Relaxed structures from a DFT study of HCl adsorbed on Si(100)-(2×1), with one NH2 and one H on each dimer, and every NH2 on the same side of the row

They can include metastable forms and reference structures, such as a clean host or a free molecule. Learned potentials proposed many of the starting structures, and made any amorphous part.

A slab (ClH29N4Si56), relaxed in r2SCAN+rVV10 with the first 32 atoms held:
90
Lattice="10.8715 0 0 0 10.8715 0 0 0 28" pbc="T T F"
H 0.806 0.806 5.006
H 6.239 0.804 5
H 1.912 1.912 5.006
H 7.35 1.914 5
H 3.524 3.524 5.006
H 8.957 3.522 5
H 4.63 4.63 5.006
H 10.068 4.632 5
H 0.804 6.239 5
H 6.242 6.242 5.006
H 7.348 7.348 5.006
H 1.914 7.35 5
H 3.522 8.957 5
H 8.959 8.959 5.006
H 4.632 10.068 5
H 10.066 10.066 5.006
Si 0 0 5.928
Si 5.436 0 5.928
Si 2.718 2.718 5.928
Si 8.154 2.718 5.928
Si 0 5.436 5.928
Si 5.436 5.436 5.928
Si 2.718 8.154 5.928
Si 8.154 8.154 5.928
Si 4.077 1.359 7.287
Si 9.513 1.359 7.287
Si 1.359 4.077 7.287
Si 6.795 4.077 7.287
Si 4.077 6.795 7.287
Si 9.513 6.795 7.287
Si 1.359 9.513 7.287
Si 6.795 9.513 7.287
Si 8.132 0.024 8.644
Si 5.458 2.697 8.643
Si 10.849 2.74 8.643
Si 8.175 5.414 8.643
Si 2.695 5.46 8.644
Si 0.024 8.132 8.644
Si 5.412 8.176 8.643
Si 2.739 10.848 8.644
Si 1.359 1.359 9.921
Si 4.079 4.08 9.92
Si 6.792 6.793 9.92
Si 9.515 9.514 9.921
Si 6.795 1.36 10.08
Si 9.513 4.077 10.079
Si 1.36 6.796 10.084
Si 4.073 9.508 10.081
Si 0.004 -0.001 11.244
Si 2.723 2.718 11.234
Si 5.437 5.436 11.245
Si 8.155 8.152 11.233
Si 8.161 2.714 11.477
Si 0.01 5.427 11.478
Si 2.726 8.143 11.49
Si 5.439 10.862 11.472
Si 9.604 1.302 12.732
Si 4.011 1.425 12.713
Si 1.456 4.015 12.728
Si 6.727 4.143 12.723
Si 4.168 6.726 12.747
Si 9.439 6.855 12.717
Si 6.879 9.446 12.72
Si 1.298 9.585 12.732
Si 2.214 0.518 13.937
Si 4.932 3.212 13.929
Si 7.646 5.94 13.939
Si 10.34 8.674 13.906
Si 0.526 2.243 13.97
Si 3.245 4.941 13.985
Si 5.964 7.673 13.978
Si 8.655 10.403 13.962
H 2.6 0.157 15.336
H 5.314 2.827 15.325
H 8.033 5.564 15.337
H 10.673 8.289 15.327
N 8.342 0 15.609
N 0.24 2.74 15.615
N 2.948 5.381 15.63
N 5.683 8.171 15.625
H 7.911 0.905 15.744
H 10.601 3.604 15.747
H 5.071 8.97 15.746
H 2.67 6.324 15.865
H 10.747 2.037 16.246
H 2.475 4.713 16.224
H 1.174 8.57 16.236
H 7.862 10.187 16.18
H 5.376 7.441 16.257
Cl 2.16 8.514 17.081

A slab (ClH29N4Si56), relaxed in r2SCAN+rVV10 with the first 32 atoms held:
90
Lattice="10.8715 0 0 0 10.8715 0 0 0 28" pbc="T T F"
H 0.806 0.806 5.006
H 6.239 0.804 5
H 1.912 1.912 5.006
H 7.35 1.914 5
H 3.524 3.524 5.006
H 8.957 3.522 5
H 4.63 4.63 5.006
H 10.068 4.632 5
H 0.804 6.239 5
H 6.242 6.242 5.006
H 7.348 7.348 5.006
H 1.914 7.35 5
H 3.522 8.957 5
H 8.959 8.959 5.006
H 4.632 10.068 5
H 10.066 10.066 5.006
Si 0 0 5.928
Si 5.436 0 5.928
Si 2.718 2.718 5.928
Si 8.154 2.718 5.928
Si 0 5.436 5.928
Si 5.436 5.436 5.928
Si 2.718 8.154 5.928
Si 8.154 8.154 5.928
Si 4.077 1.359 7.287
Si 9.513 1.359 7.287
Si 1.359 4.077 7.287
Si 6.795 4.077 7.287
Si 4.077 6.795 7.287
Si 9.513 6.795 7.287
Si 1.359 9.513 7.287
Si 6.795 9.513 7.287
Si 8.131 0.023 8.644
Si 5.457 2.696 8.643
Si 10.849 2.742 8.644
Si 8.178 5.413 8.643
Si 2.694 5.459 8.644
Si 0.022 8.131 8.644
Si 5.414 8.177 8.643
Si 2.739 10.851 8.643
Si 1.361 1.363 9.921
Si 4.075 4.077 9.921
Si 6.797 6.795 9.919
Si 9.514 9.513 9.921
Si 6.794 1.36 10.081
Si 9.514 4.078 10.082
Si 1.356 6.793 10.082
Si 4.075 9.512 10.079
Si 0.002 0.002 11.237
Si 2.72 2.719 11.244
Si 5.44 5.434 11.235
Si 8.158 8.15 11.24
Si 8.16 2.714 11.479
Si 0.009 5.426 11.487
Si 2.725 8.143 11.476
Si 5.439 10.866 11.476
Si 9.607 1.303 12.73
Si 4.008 1.425 12.724
Si 1.454 4.014 12.744
Si 6.725 4.145 12.72
Si 4.17 6.73 12.726
Si 9.439 6.854 12.73
Si 6.881 9.449 12.723
Si 1.298 9.584 12.716
Si 2.21 0.505 13.937
Si 4.932 3.219 13.935
Si 7.635 5.94 13.942
Si 10.35 8.679 13.905
Si 0.523 2.237 13.984
Si 3.253 4.955 13.977
Si 5.955 7.675 13.969
Si 8.66 10.405 13.963
H 2.591 0.116 15.333
H 5.316 2.843 15.334
H 8.004 5.561 15.34
H 10.738 8.34 15.322
N 8.359 0.014 15.608
N 0.227 2.713 15.624
N 2.985 5.452 15.622
N 5.658 8.174 15.612
H 7.92 0.915 15.743
H 5.138 9.034 15.734
H 10.729 3.638 15.801
H 2.494 6.327 15.757
H 10.659 2.039 16.236
H 2.578 4.762 16.242
H 5.275 7.467 16.229
H 7.91 10.202 16.204
H 10.499 6.919 16.25
Cl 10.603 5.995 17.153

A slab (ClH29N4Si56), relaxed in r2SCAN+rVV10 with the first 32 atoms held:
90
Lattice="10.8715 0 0 0 10.8715 0 0 0 28" pbc="T T F"
H 0.806 0.806 5.006
H 6.239 0.804 5
H 1.912 1.912 5.006
H 7.35 1.914 5
H 3.524 3.524 5.006
H 8.957 3.522 5
H 4.63 4.63 5.006
H 10.068 4.632 5
H 0.804 6.239 5
H 6.242 6.242 5.006
H 7.348 7.348 5.006
H 1.914 7.35 5
H 3.522 8.957 5
H 8.959 8.959 5.006
H 4.632 10.068 5
H 10.066 10.066 5.006
Si 0 0 5.928
Si 5.436 0 5.928
Si 2.718 2.718 5.928
Si 8.154 2.718 5.928
Si 0 5.436 5.928
Si 5.436 5.436 5.928
Si 2.718 8.154 5.928
Si 8.154 8.154 5.928
Si 4.077 1.359 7.287
Si 9.513 1.359 7.287
Si 1.359 4.077 7.287
Si 6.795 4.077 7.287
Si 4.077 6.795 7.287
Si 9.513 6.795 7.287
Si 1.359 9.513 7.287
Si 6.795 9.513 7.287
Si 8.132 0.023 8.644
Si 5.457 2.697 8.643
Si 10.849 2.741 8.644
Si 8.175 5.414 8.643
Si 2.695 5.46 8.644
Si 0.024 8.131 8.643
Si 5.412 8.176 8.644
Si 2.74 10.849 8.644
Si 1.36 1.36 9.92
Si 4.078 4.08 9.921
Si 6.793 6.795 9.921
Si 9.514 9.512 9.919
Si 6.793 1.358 10.079
Si 9.512 4.078 10.081
Si 1.36 6.796 10.083
Si 4.074 9.51 10.082
Si 2.72 2.719 11.237
Si 5.439 5.436 11.243
Si 8.157 8.151 11.235
Si 0.004 10.868 11.239
Si 8.157 2.712 11.476
Si 0.006 5.431 11.479
Si 2.727 8.144 11.486
Si 5.443 10.86 11.476
Si 9.599 1.295 12.723
Si 4.016 1.43 12.715
Si 1.454 4.02 12.73
Si 6.726 4.142 12.724
Si 4.172 6.731 12.742
Si 9.443 6.862 12.72
Si 6.887 9.447 12.728
Si 1.285 9.572 12.728
Si 2.197 0.524 13.906
Si 4.928 3.222 13.937
Si 7.65 5.936 13.936
Si 10.352 8.658 13.94
Si 0.508 2.249 13.962
Si 3.242 4.954 13.983
Si 5.97 7.671 13.978
Si 8.673 10.393 13.969
H 2.583 0.187 15.324
H 5.309 2.833 15.332
H 8.034 5.559 15.333
H 10.72 8.28 15.34
N 8.377 0.019 15.613
N 0.209 2.725 15.61
N 2.947 5.433 15.622
N 5.698 8.166 15.623
H 7.861 0.881 15.735
H 10.63 3.62 15.747
H 2.589 6.363 15.798
H 5.195 9.033 15.758
H 10.638 2.035 16.205
H 2.499 4.766 16.236
H 5.301 7.47 16.244
H 2.32 9.611 16.246
H 7.99 10.185 16.229
Cl 2.431 8.692 17.152

A slab (ClH29N4Si56), relaxed in r2SCAN+rVV10 with the first 32 atoms held:
90
Lattice="10.8715 0 0 0 10.8715 0 0 0 28" pbc="T T F"
H 0.806 0.806 5.006
H 6.239 0.804 5
H 1.912 1.912 5.006
H 7.35 1.914 5
H 3.524 3.524 5.006
H 8.957 3.522 5
H 4.63 4.63 5.006
H 10.068 4.632 5
H 0.804 6.239 5
H 6.242 6.242 5.006
H 7.348 7.348 5.006
H 1.914 7.35 5
H 3.522 8.957 5
H 8.959 8.959 5.006
H 4.632 10.068 5
H 10.066 10.066 5.006
Si 0 0 5.928
Si 5.436 0 5.928
Si 2.718 2.718 5.928
Si 8.154 2.718 5.928
Si 0 5.436 5.928
Si 5.436 5.436 5.928
Si 2.718 8.154 5.928
Si 8.154 8.154 5.928
Si 4.077 1.359 7.287
Si 9.513 1.359 7.287
Si 1.359 4.077 7.287
Si 6.795 4.077 7.287
Si 4.077 6.795 7.287
Si 9.513 6.795 7.287
Si 1.359 9.513 7.287
Si 6.795 9.513 7.287
Si 8.125 0.023 8.646
Si 5.457 2.686 8.641
Si 10.854 2.738 8.645
Si 8.182 5.416 8.642
Si 2.696 5.456 8.642
Si 0.013 8.134 8.641
Si 5.415 8.181 8.645
Si 2.744 10.858 8.647
Si 1.369 1.37 9.932
Si 4.064 4.054 9.913
Si 6.811 6.81 9.916
Si 9.503 9.511 9.923
Si 6.775 1.343 10.089
Si 9.511 4.071 10.079
Si 1.356 6.799 10.068
Si 4.098 9.537 10.085
Si 5.461 5.405 11.185
Si 0.005 10.866 11.222
Si 2.734 2.707 11.28
Si 8.13 8.187 11.272
Si 2.718 8.18 11.442
Si 5.433 0.006 11.544
Si 8.152 2.69 11.463
Si 0.011 5.429 11.468
Si 4.144 6.705 12.617
Si 9.587 1.272 12.701
Si 1.432 4.019 12.748
Si 6.712 4.113 12.701
Si 9.459 6.87 12.697
Si 1.31 9.605 12.714
Si 3.993 1.424 12.816
Si 6.882 9.486 12.836
Si 5.967 7.561 13.813
Si 3.252 4.981 13.934
Si 7.679 5.893 13.884
Si 10.41 8.643 13.912
Si 2.156 0.532 13.985
Si 0.457 2.246 13.96
Si 4.925 3.248 13.975
Si 8.742 10.371 14.026
H 7.981 5.581 15.322
H 10.796 8.248 15.31
H 2.409 0.141 15.398
H 5.312 2.984 15.391
Cl 5.324 10.743 15.463
N 0.028 2.733 15.576
N 3.027 5.653 15.562
H 2.233 6.283 15.632
N 5.363 7.781 15.58
H 10.526 3.668 15.672
H 5.138 8.821 15.692
N 8.56 10.82 15.694
H 4.552 7.166 15.758
H 7.6 0.18 15.953
H 10.29 2.086 16.064
H 2.92 4.955 16.29
H 6.082 7.563 16.265
H 8.943 10.172 16.369

A slab (ClH29N4Si56), relaxed in r2SCAN+rVV10 with the first 32 atoms held:
90
Lattice="10.8715 0 0 0 10.8715 0 0 0 28" pbc="T T F"
H 0.806 0.806 5.006
H 6.239 0.804 5
H 1.912 1.912 5.006
H 7.35 1.914 5
H 3.524 3.524 5.006
H 8.957 3.522 5
H 4.63 4.63 5.006
H 10.068 4.632 5
H 0.804 6.239 5
H 6.242 6.242 5.006
H 7.348 7.348 5.006
H 1.914 7.35 5
H 3.522 8.957 5
H 8.959 8.959 5.006
H 4.632 10.068 5
H 10.066 10.066 5.006
Si 0 0 5.928
Si 5.436 0 5.928
Si 2.718 2.718 5.928
Si 8.154 2.718 5.928
Si 0 5.436 5.928
Si 5.436 5.436 5.928
Si 2.718 8.154 5.928
Si 8.154 8.154 5.928
Si 4.077 1.359 7.287
Si 9.513 1.359 7.287
Si 1.359 4.077 7.287
Si 6.795 4.077 7.287
Si 4.077 6.795 7.287
Si 9.513 6.795 7.287
Si 1.359 9.513 7.287
Si 6.795 9.513 7.287
Si 8.134 0.018 8.645
Si 5.457 2.689 8.643
Si 10.85 2.747 8.644
Si 8.185 5.416 8.642
Si 2.691 5.457 8.644
Si 0.013 8.13 8.648
Si 5.416 8.176 8.641
Si 2.739 10.857 8.641
Si 1.359 1.368 9.921
Si 4.063 4.062 9.915
Si 6.818 6.81 9.914
Si 9.501 9.503 9.935
Si 6.8 1.357 10.079
Si 9.53 4.095 10.088
Si 1.338 6.777 10.084
Si 4.076 9.515 10.069
Si 5.465 5.414 11.186
Si 0.005 10.868 11.224
Si 2.694 2.733 11.267
Si 8.16 8.143 11.285
Si 2.697 8.154 11.444
Si 8.18 2.717 11.459
Si 10.868 5.442 11.54
Si 5.447 10.854 11.472
Si 4.17 6.728 12.624
Si 9.614 1.304 12.704
Si 4.003 1.404 12.697
Si 6.76 4.157 12.694
Si 1.281 9.575 12.712
Si 1.4 3.994 12.819
Si 9.451 6.879 12.813
Si 6.862 9.449 12.765
Si 3.32 4.9 13.818
Si 2.227 0.474 13.923
Si 4.984 3.185 13.878
Si 5.9 7.616 13.937
Si 0.515 2.17 14.034
Si 7.631 5.94 13.968
Si 10.357 8.712 13.972
Si 8.675 10.423 13.954
H 2.632 0.071 15.309
H 5.304 2.885 15.314
H 7.898 5.549 15.384
H 10.721 8.506 15.399
Cl 0.16 5.697 15.478
N 8.438 0.072 15.605
N 3.097 5.474 15.588
N 5.24 7.81 15.575
N 0.173 2.507 15.684
H 2.064 5.744 15.693
H 4.635 8.619 15.685
H 7.784 0.826 15.773
H 3.736 6.261 15.787
H 10.817 3.475 15.905
H 10.443 1.849 16.164
H 3.271 4.732 16.261
H 5.931 7.842 16.315
H 8.327 10.232 16.314
